Relaxed structures: P42/mmc PtS(110) on Fm-3m MnO(100)

2 cells of PtS(110) on 3 of MnO(100), with [001] along [01-1]; the film is strained by +0.6% and −4.2% in the plane and +2.8% along its normal. The learned potential PET-MAD placed the film on the substrate, for up to three pairs of terminations. DFT then relaxed up to 6 Å on each side of the interface, with the rest of the substrate held and the rest of the film rigid, and the same atoms of each slab alone.

The interface (54 Mn, 54 O, 36 Pt and 36 S atoms), relaxed in r2SCAN+rVV10:
180
Lattice="0 6.158 0 -9.4235 0 0 0 0 56" pbc="T T F"
O -7.853 1.037 7.548
O -4.712 1.037 7.548
O -1.571 1.037 7.548
Mn -6.282 2.577 7.548
Mn -3.141 2.577 7.548
Mn 0 2.577 7.548
O -7.853 4.116 7.548
O -4.712 4.116 7.548
O -1.571 4.116 7.548
Mn -6.282 5.656 7.548
Mn -3.141 5.656 7.548
Mn 0 5.656 7.548
Mn -7.853 1.1 9.747
Mn -4.712 1.1 9.747
Mn -1.571 1.1 9.747
O -6.282 2.639 9.747
O -3.141 2.639 9.747
O 0 2.639 9.747
Mn -7.853 4.179 9.747
Mn -4.712 4.179 9.747
Mn -1.571 4.179 9.747
O -6.282 5.718 9.747
O -3.141 5.718 9.747
O 0 5.718 9.747
O -7.853 1.163 11.945
O -4.712 1.163 11.945
O -1.571 1.163 11.945
Mn -6.282 2.702 11.945
Mn -3.141 2.702 11.945
Mn 0 2.702 11.945
O -7.853 4.242 11.945
O -4.712 4.242 11.945
O -1.571 4.242 11.945
Mn -6.282 5.781 11.945
Mn -3.141 5.781 11.945
Mn 0 5.781 11.945
Mn -7.853 1.226 14.143
Mn -4.712 1.226 14.143
Mn -1.571 1.226 14.143
O -6.282 2.765 14.143
O -3.141 2.765 14.143
O 0 2.765 14.143
Mn -7.853 4.304 14.143
Mn -4.712 4.304 14.143
Mn -1.571 4.304 14.143
O -6.282 5.844 14.143
O -3.141 5.844 14.143
O 0 5.844 14.143
O -7.853 1.288 16.342
O -4.712 1.288 16.342
O -1.571 1.288 16.342
Mn -6.282 2.828 16.342
Mn -3.141 2.828 16.342
Mn 0 2.828 16.342
O -7.853 4.367 16.342
O -4.712 4.367 16.342
O -1.571 4.367 16.342
Mn -6.282 5.907 16.342
Mn -3.141 5.907 16.342
Mn 0 5.907 16.342
Mn -7.853 1.351 18.54
Mn -4.712 1.351 18.54
Mn -1.571 1.351 18.54
O -6.282 2.891 18.54
O -3.141 2.891 18.54
O 0 2.891 18.54
Mn -7.853 4.43 18.54
Mn -4.712 4.43 18.54
Mn -1.571 4.43 18.54
O -6.282 5.97 18.54
O -3.141 5.97 18.54
O 0 5.97 18.54
O -7.856 1.417 20.74
O -1.599 1.421 20.705
Mn -0.01 2.943 20.725
O -7.87 4.494 20.735
O -4.729 4.488 20.737
Mn -0.016 6.059 20.725
O -4.739 1.416 20.756
Mn -3.188 2.949 20.76
Mn -6.284 2.967 20.768
Mn -6.282 6.021 20.772
Mn -3.183 6.055 20.757
O -1.605 4.514 20.879
Mn -7.926 1.486 22.904
Mn -1.604 1.502 22.942
O -0.078 3.049 22.856
O -3.14 3.051 22.926
Mn -7.906 4.575 22.906
Mn -1.6 4.555 22.881
O -3.153 6.064 22.914
O -0.089 6.066 22.862
Mn -4.745 1.49 22.988
O -6.302 3.028 22.966
O -6.301 6.069 22.96
Mn -4.725 4.559 23.051
O -1.533 4.576 24.723
O -7.95 4.582 24.945
O -8.041 1.505 24.994
O -1.621 1.526 25.047
O -4.871 1.512 25.072
Mn -6.501 0.087 25.188
Mn -3.144 0.109 25.23
Mn -6.504 2.96 25.161
Mn -0.067 3.113 25.242
O -4.306 4.622 25.203
Mn -0.087 6.112 25.225
Mn -3.139 2.986 25.316
Pt -5.494 4.546 26.951
Pt -0.765 5.066 27.666
S -2.663 0.148 27.786
S -2.184 3.244 27.783
S -7.02 3.078 27.872
S -7.059 6.061 27.861
Pt -1.295 1.554 29.049
Pt -5.987 1.481 29.125
Pt -3.541 4.62 29.111
Pt -8.137 4.541 29.241
S -4.738 3.016 30.37
S -0.049 2.999 30.406
S -4.8 6.087 30.394
S -0.105 6.106 30.406
Pt -5.968 4.534 31.633
Pt -8.365 1.458 31.691
Pt -3.628 1.458 31.669
Pt -1.259 4.536 31.65
S -7.148 2.993 32.92
S -2.436 2.993 32.92
S -7.147 6.073 32.922
S -2.435 6.073 32.922
Pt -5.968 1.454 34.185
Pt -1.256 1.454 34.185
Pt -8.327 4.532 34.184
Pt -3.615 4.532 34.184
S -4.792 2.993 35.448
S -0.081 2.993 35.448
S -4.791 6.073 35.45
S -0.079 6.073 35.45
Pt -8.324 1.454 36.713
Pt -3.612 1.454 36.713
Pt -5.971 4.532 36.712
Pt -1.259 4.532 36.712
S -7.148 2.993 37.976
S -2.436 2.993 37.976
S -7.147 6.073 37.978
S -2.435 6.073 37.978
Pt -5.968 1.454 39.241
Pt -1.256 1.454 39.241
Pt -8.327 4.532 39.24
Pt -3.615 4.532 39.24
S -4.792 2.993 40.504
S -0.081 2.993 40.504
S -4.791 6.073 40.506
S -0.079 6.073 40.506
Pt -8.324 1.454 41.769
Pt -3.612 1.454 41.769
Pt -5.971 4.532 41.768
Pt -1.259 4.532 41.768
S -7.148 2.993 43.032
S -2.436 2.993 43.032
S -7.147 6.073 43.034
S -2.435 6.073 43.034
Pt -5.992 1.46 44.322
Pt -1.28 1.46 44.322
Pt -8.352 4.539 44.26
Pt -3.64 4.539 44.26
S -4.838 3.044 45.535
S -0.127 3.044 45.535
S -4.744 6.09 45.549
S -0.032 6.09 45.549
Pt -8.178 1.522 46.715
Pt -3.466 1.522 46.715
Pt -6.023 4.65 46.864
Pt -1.312 4.65 46.864
S -6.93 0.157 48.141
S -2.218 0.157 48.141
S -7.312 3.182 48.145
S -2.6 3.182 48.145
Pt -5.506 1.876 48.302
Pt -0.794 1.876 48.302

The strained slab of P42/mmc PtS(110) alone (36 Pt and 36 S atoms), relaxed in r2SCAN+rVV10:
72
Lattice="0 6.158 0 -9.4235 0 0 0 0 34.56" pbc="T T F"
Pt -5.631 4.978 6.971
Pt -0.915 4.973 6.967
S -7.466 0.088 7.088
S -2.747 0.086 7.088
S -7.019 3.246 7.081
S -2.308 3.244 7.08
Pt -6.167 1.566 8.373
Pt -1.455 1.567 8.374
Pt -8.286 4.573 8.523
Pt -3.573 4.574 8.521
S -4.853 2.986 9.691
S -0.141 2.986 9.692
S -4.956 6.099 9.713
S -0.245 6.099 9.713
Pt -6.093 4.513 10.944
Pt -1.382 4.514 10.944
Pt -8.479 1.438 10.989
Pt -3.768 1.438 10.989
S -7.266 2.969 12.224
S -2.555 2.969 12.224
S -7.265 6.05 12.226
S -2.553 6.05 12.226
Pt -6.086 1.431 13.489
Pt -1.375 1.431 13.489
Pt -8.445 4.509 13.487
Pt -3.733 4.509 13.487
S -4.91 2.969 14.752
S -0.199 2.969 14.752
S -4.909 6.05 14.754
S -0.197 6.05 14.754
Pt -8.442 1.431 16.017
Pt -3.73 1.431 16.017
Pt -6.089 4.509 16.015
Pt -1.377 4.509 16.015
S -7.266 2.969 17.28
S -2.555 2.969 17.28
S -7.265 6.05 17.282
S -2.553 6.05 17.282
Pt -6.086 1.431 18.545
Pt -1.375 1.431 18.545
Pt -8.445 4.509 18.543
Pt -3.733 4.509 18.543
S -4.91 2.969 19.808
S -0.199 2.969 19.808
S -4.909 6.05 19.81
S -0.197 6.05 19.81
Pt -8.442 1.431 21.073
Pt -3.73 1.431 21.073
Pt -6.089 4.509 21.071
Pt -1.377 4.509 21.071
S -7.266 2.969 22.336
S -2.555 2.969 22.336
S -7.265 6.05 22.338
S -2.553 6.05 22.338
Pt -6.11 1.437 23.625
Pt -1.398 1.437 23.625
Pt -8.47 4.515 23.564
Pt -3.759 4.515 23.564
S -4.957 3.02 24.839
S -0.245 3.02 24.839
S -4.862 6.067 24.852
S -0.15 6.067 24.852
Pt -8.296 1.498 26.019
Pt -3.584 1.498 26.019
Pt -6.142 4.627 26.168
Pt -1.43 4.627 26.168
S -7.048 0.134 27.444
S -2.337 0.134 27.444
S -7.43 3.158 27.448
S -2.718 3.158 27.448
Pt -5.624 1.853 27.606
Pt -0.913 1.853 27.606
